Relaxed structures from a DFT study of SiCl2F adsorbed on Si-terminated C54-TiSi2(111)

They can include metastable forms and reference structures, such as a clean host or a free molecule. Learned potentials proposed many of the starting structures, and made any amorphous part.

A slab (Cl2FSi49Ti24), relaxed in rev-vdW-DF2 with the first 30 atoms held:
76
Lattice="11.8869 0 0 -3.2621 11.4608 0 0 0 22.5" pbc="T T F"
Si 0.07 2.651 6
Si 6.014 2.651 6
Si 2.945 6.471 6
Si 8.889 6.471 6
Si -0.123 10.292 6
Si 5.82 10.292 6
Si 3.042 1.896 6.934
Si 8.986 1.896 6.934
Si -0.026 5.716 6.934
Si 5.917 5.716 6.934
Si 2.849 9.536 6.934
Si 8.792 9.536 6.934
Ti 5.072 0.384 7.256
Ti 11.016 0.384 7.256
Ti 2.004 4.204 7.256
Ti 7.947 4.204 7.256
Ti -1.065 8.024 7.256
Ti 4.879 8.024 7.256
Ti -0.968 3.448 8.19
Ti 4.975 3.448 8.19
Ti 1.907 7.269 8.19
Ti 7.85 7.269 8.19
Ti -1.162 11.089 8.19
Ti 4.782 11.089 8.19
Si 1.062 1.936 8.512
Si 7.005 1.936 8.512
Si 3.937 5.757 8.512
Si 9.88 5.757 8.512
Si 0.868 9.577 8.512
Si 6.812 9.577 8.512
Si 6.857 5.045 9.443
Si 3.988 1.205 9.456
Si 9.94 1.212 9.459
Si 0.93 5.034 9.454
Si -2.142 8.852 9.458
Si 3.8 8.852 9.459
Si 2.925 3.456 9.735
Si 8.853 3.455 9.733
Si -0.147 7.274 9.735
Si 5.794 7.282 9.734
Si 2.72 11.091 9.732
Si 8.672 11.097 9.738
Si -0.032 2.707 10.528
Si 5.891 2.709 10.526
Si 2.822 6.523 10.539
Si 8.768 6.521 10.535
Si -0.252 10.337 10.542
Si 5.703 10.333 10.541
Ti 1.993 1.185 11.139
Ti 7.927 1.17 11.102
Ti -1.067 5.003 11.118
Ti 4.863 5.004 11.134
Ti 1.796 8.825 11.127
Ti 7.739 8.822 11.13
Ti 4.922 0.448 11.9
Ti 10.877 0.45 11.901
Ti 1.856 4.275 11.893
Ti -1.211 8.089 11.896
Ti 4.731 8.092 11.9
Ti 7.815 4.256 11.956
Si 9.737 2.736 12.24
Si 6.686 6.579 12.239
Si 3.809 2.757 12.264
Si 0.733 6.572 12.276
Si -2.327 10.386 12.266
Si 3.613 10.394 12.258
Si 0.176 2.628 12.891
Si 6.133 2.603 12.871
Si 3.072 6.43 12.899
Si 9.032 6.415 12.898
Si 0.009 10.247 12.904
Si 5.941 10.275 12.903
Si 8.243 3.877 14.508
F 8.291 2.369 15.119
Cl 9.995 4.698 15.394
Cl 6.728 4.789 15.66

A slab (Cl2FSi49Ti24), relaxed in rev-vdW-DF2 with the first 30 atoms held:
76
Lattice="11.8869 0 0 -3.2621 11.4608 0 0 0 22.5" pbc="T T F"
Si 0.07 2.651 6
Si 6.014 2.651 6
Si 2.945 6.471 6
Si 8.889 6.471 6
Si -0.123 10.292 6
Si 5.82 10.292 6
Si 3.042 1.896 6.934
Si 8.986 1.896 6.934
Si -0.026 5.716 6.934
Si 5.917 5.716 6.934
Si 2.849 9.536 6.934
Si 8.792 9.536 6.934
Ti 5.072 0.384 7.256
Ti 11.016 0.384 7.256
Ti 2.004 4.204 7.256
Ti 7.947 4.204 7.256
Ti -1.065 8.024 7.256
Ti 4.879 8.024 7.256
Ti -0.968 3.448 8.19
Ti 4.975 3.448 8.19
Ti 1.907 7.269 8.19
Ti 7.85 7.269 8.19
Ti -1.162 11.089 8.19
Ti 4.782 11.089 8.19
Si 1.062 1.936 8.512
Si 7.005 1.936 8.512
Si 3.937 5.757 8.512
Si 9.88 5.757 8.512
Si 0.868 9.577 8.512
Si 6.812 9.577 8.512
Si 3.982 1.225 9.441
Si 9.942 1.213 9.455
Si 0.924 5.032 9.458
Si 6.871 5.031 9.459
Si -2.148 8.845 9.456
Si 3.805 8.852 9.459
Si 2.919 3.463 9.733
Si 8.865 3.453 9.735
Si -0.155 7.271 9.731
Si 5.799 7.276 9.738
Si 2.716 11.095 9.733
Si 8.675 11.096 9.734
Si -0.054 2.704 10.538
Si 5.891 2.699 10.536
Si 2.828 6.512 10.54
Si 8.759 6.516 10.543
Si 5.717 10.345 10.527
Si -0.245 10.355 10.533
Ti 1.987 1.188 11.131
Ti 7.944 1.181 11.119
Ti -1.078 5.005 11.127
Ti 4.865 5.001 11.13
Ti 1.791 8.811 11.1
Ti 7.744 8.826 11.142
Ti 10.873 0.453 11.893
Ti 1.858 4.271 11.901
Ti 7.801 4.266 11.897
Ti -1.213 8.086 11.901
Ti 4.741 8.089 11.901
Ti 4.937 0.434 11.951
Si 3.814 2.757 12.238
Si 9.746 2.749 12.275
Si 0.741 6.572 12.256
Si 6.686 6.565 12.266
Si -2.312 10.398 12.259
Si 3.594 10.373 12.25
Si 0.198 2.611 12.897
Si 6.163 2.587 12.899
Si 9.021 6.425 12.904
Si 3.068 6.455 12.902
Si 0.021 10.217 12.883
Si 5.922 10.272 12.889
Si 5.344 0.057 14.504
F 4.199 0.827 15.362
Cl 7.094 0.878 15.401
Cl 2.056 9.583 15.365

A slab (Cl2FSi49Ti24), relaxed in rev-vdW-DF2 with the first 30 atoms held:
76
Lattice="11.8869 0 0 -3.2621 11.4608 0 0 0 22.5" pbc="T T F"
Si 0.07 2.651 6
Si 6.014 2.651 6
Si 2.945 6.471 6
Si 8.889 6.471 6
Si -0.123 10.292 6
Si 5.82 10.292 6
Si 3.042 1.896 6.934
Si 8.986 1.896 6.934
Si -0.026 5.716 6.934
Si 5.917 5.716 6.934
Si 2.849 9.536 6.934
Si 8.792 9.536 6.934
Ti 5.072 0.384 7.256
Ti 11.016 0.384 7.256
Ti 2.004 4.204 7.256
Ti 7.947 4.204 7.256
Ti -1.065 8.024 7.256
Ti 4.879 8.024 7.256
Ti -0.968 3.448 8.19
Ti 4.975 3.448 8.19
Ti 1.907 7.269 8.19
Ti 7.85 7.269 8.19
Ti -1.162 11.089 8.19
Ti 4.782 11.089 8.19
Si 1.062 1.936 8.512
Si 7.005 1.936 8.512
Si 3.937 5.757 8.512
Si 9.88 5.757 8.512
Si 0.868 9.577 8.512
Si 6.812 9.577 8.512
Si 3.788 8.866 9.441
Si 3.993 1.212 9.458
Si 9.939 1.211 9.459
Si 0.921 5.025 9.456
Si 6.873 5.031 9.459
Si -2.138 8.853 9.455
Si 2.914 3.45 9.731
Si 8.867 3.456 9.738
Si -0.143 7.276 9.734
Si 5.785 7.274 9.732
Si 2.725 11.103 9.733
Si 8.671 11.093 9.735
Si -0.059 2.696 10.543
Si 5.897 2.692 10.54
Si 2.824 6.535 10.533
Si 8.785 6.525 10.527
Si -0.247 10.344 10.538
Si 5.697 10.339 10.537
Ti 1.99 1.185 11.127
Ti 7.934 1.18 11.13
Ti -1.074 5.006 11.142
Ti 4.859 4.991 11.1
Ti 1.793 8.829 11.131
Ti 7.75 8.822 11.119
Ti 10.869 0.446 11.897
Ti 4.927 0.45 11.901
Ti 1.855 4.266 11.901
Ti 7.81 4.269 11.901
Ti -1.207 8.094 11.893
Ti 4.744 8.074 11.95
Si 6.663 6.553 12.249
Si 3.621 10.397 12.238
Si 9.755 2.744 12.265
Si 3.81 2.752 12.256
Si 0.758 6.578 12.258
Si -2.334 10.39 12.275
Si 0.203 2.605 12.904
Si 6.137 2.635 12.902
Si 3.091 6.396 12.884
Si 8.991 6.452 12.889
Si 5.971 10.227 12.899
Si 0.004 10.251 12.897
Si 5.153 7.699 14.501
Cl 5.135 5.764 15.362
F 4.009 8.465 15.364
Cl 6.903 8.526 15.396

A slab (Cl2FSi49Ti24), relaxed in rev-vdW-DF2 with the first 30 atoms held:
76
Lattice="11.8869 0 0 -3.2621 11.4608 0 0 0 22.5" pbc="T T F"
Si 0.07 2.651 6
Si 6.014 2.651 6
Si 2.945 6.471 6
Si 8.889 6.471 6
Si -0.123 10.292 6
Si 5.82 10.292 6
Si 3.042 1.896 6.934
Si 8.986 1.896 6.934
Si -0.026 5.716 6.934
Si 5.917 5.716 6.934
Si 2.849 9.536 6.934
Si 8.792 9.536 6.934
Ti 5.072 0.384 7.256
Ti 11.016 0.384 7.256
Ti 2.004 4.204 7.256
Ti 7.947 4.204 7.256
Ti -1.065 8.024 7.256
Ti 4.879 8.024 7.256
Ti -0.968 3.448 8.19
Ti 4.975 3.448 8.19
Ti 1.907 7.269 8.19
Ti 7.85 7.269 8.19
Ti -1.162 11.089 8.19
Ti 4.782 11.089 8.19
Si 1.062 1.936 8.512
Si 7.005 1.936 8.512
Si 3.937 5.757 8.512
Si 9.88 5.757 8.512
Si 0.868 9.577 8.512
Si 6.812 9.577 8.512
Si 3.788 8.865 9.443
Si 3.993 1.212 9.458
Si 9.939 1.21 9.459
Si 0.92 5.024 9.456
Si 6.873 5.031 9.459
Si -2.139 8.854 9.455
Si 2.913 3.45 9.731
Si 8.868 3.455 9.738
Si -0.144 7.276 9.734
Si 5.784 7.275 9.734
Si 2.726 11.103 9.735
Si 8.672 11.094 9.735
Si -0.059 2.696 10.543
Si 5.897 2.69 10.541
Si 2.822 6.533 10.532
Si 8.786 6.526 10.527
Si -0.247 10.345 10.539
Si 5.701 10.335 10.53
Ti 1.99 1.186 11.126
Ti 7.935 1.177 11.134
Ti -1.075 5.006 11.142
Ti 4.858 4.99 11.099
Ti 1.792 8.827 11.127
Ti 7.752 8.822 11.121
Ti 10.874 0.448 11.897
Ti 4.92 0.453 11.9
Ti 1.855 4.268 11.9
Ti 7.809 4.268 11.901
Ti -1.208 8.094 11.895
Ti 4.743 8.075 11.955
Si 6.662 6.553 12.246
Si 3.602 10.395 12.245
Si 9.755 2.744 12.265
Si 3.807 2.754 12.258
Si 0.756 6.579 12.258
Si -2.331 10.391 12.274
Si 0.204 2.609 12.904
Si 6.134 2.635 12.903
Si 3.087 6.401 12.885
Si 8.991 6.446 12.889
Si 0.008 10.247 12.899
Si 5.941 10.26 12.884
Si 5.178 7.667 14.504
F 6.585 8.185 15.144
Cl 5.064 5.723 15.344
Cl 3.782 8.755 15.653

A slab (Cl2FSi49Ti24), relaxed in rev-vdW-DF2 with the first 30 atoms held:
76
Lattice="11.8869 0 0 -3.2621 11.4608 0 0 0 22.5" pbc="T T F"
Si 0.07 2.651 6
Si 6.014 2.651 6
Si 2.945 6.471 6
Si 8.889 6.471 6
Si -0.123 10.292 6
Si 5.82 10.292 6
Si 3.042 1.896 6.934
Si 8.986 1.896 6.934
Si -0.026 5.716 6.934
Si 5.917 5.716 6.934
Si 2.849 9.536 6.934
Si 8.792 9.536 6.934
Ti 5.072 0.384 7.256
Ti 11.016 0.384 7.256
Ti 2.004 4.204 7.256
Ti 7.947 4.204 7.256
Ti -1.065 8.024 7.256
Ti 4.879 8.024 7.256
Ti -0.968 3.448 8.19
Ti 4.975 3.448 8.19
Ti 1.907 7.269 8.19
Ti 7.85 7.269 8.19
Ti -1.162 11.089 8.19
Ti 4.782 11.089 8.19
Si 1.062 1.936 8.512
Si 7.005 1.936 8.512
Si 3.937 5.757 8.512
Si 9.88 5.757 8.512
Si 0.868 9.577 8.512
Si 6.812 9.577 8.512
Si 6.858 5.048 9.446
Si 3.991 1.211 9.458
Si 9.94 1.211 9.469
Si 0.924 5.034 9.463
Si -2.139 8.85 9.46
Si 3.798 8.855 9.455
Si 2.927 3.46 9.734
Si 8.829 3.462 9.738
Si -0.146 7.278 9.738
Si 5.791 7.284 9.735
Si 2.721 11.094 9.729
Si 8.673 11.094 9.735
Si -0.027 2.703 10.483
Si 5.897 2.713 10.53
Si 2.83 6.527 10.54
Si 8.764 6.511 10.526
Si -0.246 10.345 10.54
Si 5.7 10.342 10.537
Ti 1.985 1.188 11.142
Ti 7.932 1.186 11.116
Ti 4.872 5.01 11.128
Ti 1.798 8.83 11.127
Ti 7.739 8.821 11.131
Ti -1.079 4.979 11.173
Ti 4.915 0.451 11.891
Ti 10.877 0.457 11.895
Ti 1.876 4.297 11.883
Ti 7.77 4.287 11.917
Ti -1.199 8.101 11.893
Ti 4.72 8.105 11.897
Si 3.797 2.759 12.267
Si 0.728 6.573 12.271
Si 6.662 6.588 12.276
Si -2.337 10.387 12.253
Si 3.61 10.408 12.261
Si 9.658 2.7 12.506
Si 0.167 2.662 12.815
Si 6.124 2.583 12.883
Si 3.071 6.449 12.901
Si 8.993 6.482 12.874
Si -0.003 10.258 12.904
Si 5.94 10.281 12.896
Si 9.136 3.133 14.795
F 8.035 4.275 15.12
Cl 8.411 1.425 15.716
Cl 10.804 3.76 15.857
